Relaxed structures from a DFT study of dmap adsorbed on Al-terminated θ-CuAl2(001) precovered with 10.9 O per nm²

They can include metastable forms and reference structures, such as a clean host or a free molecule. Learned potentials proposed many of the starting structures, and made any amorphous part.

A slab (Al64C5Cu24H12NO17), relaxed in rev-vdW-DF2 with the first 48 atoms held:
123
Lattice="12.0884 0 0 0 12.0884 0 0 0 25" pbc="T T F"
Al 3.979 0.957 6
Al 10.023 0.957 6
Al 0.957 2.065 6
Al 7.001 2.065 6
Al 5.088 3.979 6
Al 11.132 3.979 6
Al 2.065 5.088 6
Al 8.11 5.088 6
Al 3.979 7.001 6
Al 10.023 7.001 6
Al 0.957 8.11 6
Al 7.001 8.11 6
Al 5.088 10.023 6
Al 11.132 10.023 6
Al 2.065 11.132 6
Al 8.11 11.132 6
Cu 0 0 7.218
Cu 6.044 0 7.218
Cu 3.022 3.022 7.218
Cu 9.066 3.022 7.218
Cu 0 6.044 7.218
Cu 6.044 6.044 7.218
Cu 3.022 9.066 7.218
Cu 9.066 9.066 7.218
Al 2.065 0.957 8.435
Al 8.11 0.957 8.435
Al 5.088 2.065 8.435
Al 11.132 2.065 8.435
Al 0.957 3.979 8.435
Al 7.001 3.979 8.435
Al 3.979 5.088 8.435
Al 10.023 5.088 8.435
Al 2.065 7.001 8.435
Al 8.11 7.001 8.435
Al 5.088 8.11 8.435
Al 11.132 8.11 8.435
Al 0.957 10.023 8.435
Al 7.001 10.023 8.435
Al 3.979 11.132 8.435
Al 10.023 11.132 8.435
Cu 0 0 9.653
Cu 6.044 0 9.653
Cu 3.022 3.022 9.653
Cu 9.066 3.022 9.653
Cu 0 6.044 9.653
Cu 6.044 6.044 9.653
Cu 3.022 9.066 9.653
Cu 9.066 9.066 9.653
Al 9.997 7.021 10.736
Al 10.009 1.015 10.837
Al 1.082 1.951 10.836
Al 11.163 3.832 10.796
Al 7.053 8.078 10.789
Al 3.996 0.958 10.854
Al 7.025 2.016 10.913
Al 8.015 5.064 10.937
Al 3.941 6.975 10.863
Al 5.104 10.011 10.86
Al 5.043 4.027 10.951
Al 1.981 4.981 11.005
Al 1.095 7.911 10.979
Al 11.168 9.94 10.951
Al 2.006 11.032 10.978
Al 8.108 11.078 10.967
Cu 9.008 3.111 11.998
Cu 11.839 5.848 12.007
Cu 6.022 12.069 11.992
Cu 3.063 2.958 12.091
Cu 5.964 6.124 12.129
Cu 3.113 9.036 12.071
Cu 9.098 9.087 12.192
Cu 11.951 11.915 12.172
Al 10.419 7.228 13.422
Al 7.56 7.533 13.429
Al 4.644 7.753 13.536
Al 4.369 0.769 13.745
O 11.83 1.238 13.695
Al 1.423 1.804 13.659
Al 10.293 2.131 13.765
Al 6.028 10.409 13.848
Al 7.236 0.907 13.896
Al 2.767 10.701 13.896
Al 8.801 4.568 14.027
Al 11.839 9.847 14.022
Al 2.687 4.459 14.103
Al 12.08 4.674 14.094
O 6.172 8.633 14.14
O 2.565 0.484 14.153
O 8.919 6.42 14.166
Al 9.144 11.134 14.18
O 9.034 0.919 14.256
O 11.766 8.032 14.322
O 5.72 1.802 14.549
O 1.239 3.388 14.532
O 1.495 5.861 14.487
O 4.474 11.076 14.481
Al 5.706 3.619 14.555
O 10.482 3.835 14.605
O 1.486 9.691 14.647
Al 1.494 7.712 14.716
O 7.388 11.244 14.666
O 7.317 4.119 14.835
O 10.573 10.583 14.948
O 4.2 4.345 14.966
O 3.463 7.639 14.991
H 5.85 6.798 16.176
H 3.519 6.097 16.382
C 3.727 7.179 16.356
H 5.455 8.453 16.728
C 5.163 7.395 16.792
N 1.347 7.72 16.786
H 11.913 6.254 16.928
H 1.483 5.6 17.002
H 11.535 8.652 16.957
H 0.83 9.771 16.966
H 2.964 9.02 17.149
C 2.752 7.943 17.238
C 0.838 6.427 17.317
C 0.472 8.8 17.32
H 5.275 7.053 17.832
H 2.857 7.649 18.298
H 0.795 6.471 18.418
H 0.483 8.772 18.423

A slab (Al64C5Cu24H12NO17), relaxed in rev-vdW-DF2 with the first 48 atoms held:
123
Lattice="12.0884 0 0 0 12.0884 0 0 0 25" pbc="T T F"
Al 3.979 0.957 6
Al 10.023 0.957 6
Al 0.957 2.065 6
Al 7.001 2.065 6
Al 5.088 3.979 6
Al 11.132 3.979 6
Al 2.065 5.088 6
Al 8.11 5.088 6
Al 3.979 7.001 6
Al 10.023 7.001 6
Al 0.957 8.11 6
Al 7.001 8.11 6
Al 5.088 10.023 6
Al 11.132 10.023 6
Al 2.065 11.132 6
Al 8.11 11.132 6
Cu 0 0 7.218
Cu 6.044 0 7.218
Cu 3.022 3.022 7.218
Cu 9.066 3.022 7.218
Cu 0 6.044 7.218
Cu 6.044 6.044 7.218
Cu 3.022 9.066 7.218
Cu 9.066 9.066 7.218
Al 2.065 0.957 8.435
Al 8.11 0.957 8.435
Al 5.088 2.065 8.435
Al 11.132 2.065 8.435
Al 0.957 3.979 8.435
Al 7.001 3.979 8.435
Al 3.979 5.088 8.435
Al 10.023 5.088 8.435
Al 2.065 7.001 8.435
Al 8.11 7.001 8.435
Al 5.088 8.11 8.435
Al 11.132 8.11 8.435
Al 0.957 10.023 8.435
Al 7.001 10.023 8.435
Al 3.979 11.132 8.435
Al 10.023 11.132 8.435
Cu 0 0 9.653
Cu 6.044 0 9.653
Cu 3.022 3.022 9.653
Cu 9.066 3.022 9.653
Cu 0 6.044 9.653
Cu 6.044 6.044 9.653
Cu 3.022 9.066 9.653
Cu 9.066 9.066 9.653
Al 9.985 7.03 10.696
Al 5.143 10.036 10.712
Al 1.024 1.996 10.815
Al 6.997 2.071 10.808
Al 11.144 3.89 10.816
Al 8.103 5.096 10.822
Al 7.014 8.042 10.815
Al 8.234 11.117 10.752
Al 4.068 0.989 10.912
Al 10.064 1.071 10.866
Al 4.988 3.96 10.893
Al 3.907 6.978 10.851
Al 11.144 9.955 10.937
Al 1.943 5.015 11.03
Al 1.091 7.969 10.986
Al 2.055 11.056 10.969
Cu 8.973 3.113 11.963
Cu 5.949 5.935 11.973
Cu 11.769 5.946 12.02
Cu 2.961 2.99 12.095
Cu 3.262 9.042 12.119
Cu 8.922 8.971 12.12
Cu 11.991 12 12.133
Cu 6.445 12.077 12.138
Al 10.209 7.284 13.402
Al 5.394 10.287 13.377
Al 8.75 11.614 13.496
Al 7.293 7.536 13.595
Al 4.123 1.049 13.703
Al 1.182 1.972 13.658
Al 7.138 2.107 13.692
O 11.629 1.323 13.778
Al 4.498 7.631 13.816
Al 11.495 9.965 13.797
Al 2.428 10.981 13.783
Al 10.118 2.215 13.861
Al 8.731 4.64 13.863
O 5.832 6.278 13.949
Al 2.386 4.687 14.043
Al 11.832 4.829 14.134
O 2.329 0.72 14.233
O 5.369 2.253 14.245
Al 5.425 4.264 14.17
O 8.715 6.437 14.183
O 5.961 8.752 14.163
O 8.641 1.194 14.339
O 11.454 8.197 14.345
O 10.048 10.794 14.326
O 4.213 11.311 14.268
O 7.198 3.876 14.431
O 1.007 3.565 14.5
O 1.185 6.057 14.542
O 1.189 9.852 14.488
O 10.283 3.933 14.655
Al 1.189 7.913 14.736
O 3.896 4.7 14.877
O 3.181 7.782 15.124
H 5.496 7.019 16.464
C 3.363 7.396 16.52
H 3.148 6.316 16.592
N 0.977 8.011 16.793
H 11.183 8.984 16.843
H 0.503 10.078 16.844
H 11.498 6.594 16.905
H 5.063 8.705 16.869
C 4.779 7.651 17.005
H 1.044 5.9 17.077
C 0.107 9.135 17.236
H 2.605 9.285 17.182
C 0.407 6.751 17.338
C 2.36 8.219 17.311
H 4.852 7.396 18.073
H 0.077 9.167 18.338
H 0.314 6.831 18.434
H 2.399 7.974 18.387

A slab (Al64Cu24O16), relaxed in rev-vdW-DF2 with the first 48 atoms held:
104
Lattice="12.0884 0 0 0 12.0884 0 0 0 25" pbc="T T F"
Al 3.979 0.957 6
Al 10.023 0.957 6
Al 0.957 2.065 6
Al 7.001 2.065 6
Al 5.088 3.979 6
Al 11.132 3.979 6
Al 2.065 5.088 6
Al 8.11 5.088 6
Al 3.979 7.001 6
Al 10.023 7.001 6
Al 0.957 8.11 6
Al 7.001 8.11 6
Al 5.088 10.023 6
Al 11.132 10.023 6
Al 2.065 11.132 6
Al 8.11 11.132 6
Cu 0 0 7.218
Cu 6.044 0 7.218
Cu 3.022 3.022 7.218
Cu 9.066 3.022 7.218
Cu 0 6.044 7.218
Cu 6.044 6.044 7.218
Cu 3.022 9.066 7.218
Cu 9.066 9.066 7.218
Al 2.065 0.957 8.435
Al 8.11 0.957 8.435
Al 5.088 2.065 8.435
Al 11.132 2.065 8.435
Al 0.957 3.979 8.435
Al 7.001 3.979 8.435
Al 3.979 5.088 8.435
Al 10.023 5.088 8.435
Al 2.065 7.001 8.435
Al 8.11 7.001 8.435
Al 5.088 8.11 8.435
Al 11.132 8.11 8.435
Al 0.957 10.023 8.435
Al 7.001 10.023 8.435
Al 3.979 11.132 8.435
Al 10.023 11.132 8.435
Cu 0 0 9.653
Cu 6.044 0 9.653
Cu 3.022 3.022 9.653
Cu 9.066 3.022 9.653
Cu 0 6.044 9.653
Cu 6.044 6.044 9.653
Cu 3.022 9.066 9.653
Cu 9.066 9.066 9.653
Al 3.925 6.923 10.729
Al 10.004 7.037 10.735
Al 11.164 3.852 10.788
Al 7.034 8.093 10.779
Al 4.001 0.985 10.867
Al 10.022 1.02 10.854
Al 1.09 1.96 10.855
Al 7.033 1.999 10.926
Al 5.062 3.995 10.917
Al 8.052 5.059 10.913
Al 1.013 7.999 10.906
Al 5.064 10.011 10.893
Al 8.094 11.096 10.948
Al 1.991 4.981 10.982
Al 11.094 10.043 10.993
Al 2.013 11.062 10.977
Cu 9.008 3.099 11.98
Cu 11.888 5.887 12.027
Cu 6.01 12.067 11.993
Cu 3.071 2.996 12.104
Cu 6.029 6.071 12.072
Cu 3.017 8.971 12.098
Cu 9.03 9.109 12.196
Cu 12.001 11.96 12.227
Al 4.775 7.745 13.221
Al 10.373 7.249 13.396
Al 7.555 7.53 13.443
Al 4.324 0.828 13.737
O 11.855 1.367 13.747
Al 1.436 1.984 13.714
Al 10.209 2.032 13.752
Al 7.172 0.855 13.93
Al 11.8 4.514 13.94
Al 1.509 7.933 13.866
Al 5.934 10.392 13.864
Al 2.647 10.851 13.879
Al 8.696 4.55 14.001
O 8.901 6.397 14.143
O 11.754 8.132 14.13
O 6.122 8.61 14.134
O 2.528 0.618 14.203
Al 2.7 4.744 14.155
Al 11.772 9.954 14.156
Al 9.033 11.051 14.227
O 8.967 0.839 14.254
O 2.186 6.41 14.378
O 4.375 11.108 14.398
O 1.207 3.674 14.498
O 5.689 1.762 14.599
O 10.311 3.727 14.587
O 1.448 9.76 14.62
Al 5.667 3.56 14.685
O 7.283 11.208 14.702
O 7.266 4.094 14.858
O 4.156 4.269 14.964
O 10.455 10.58 15.052
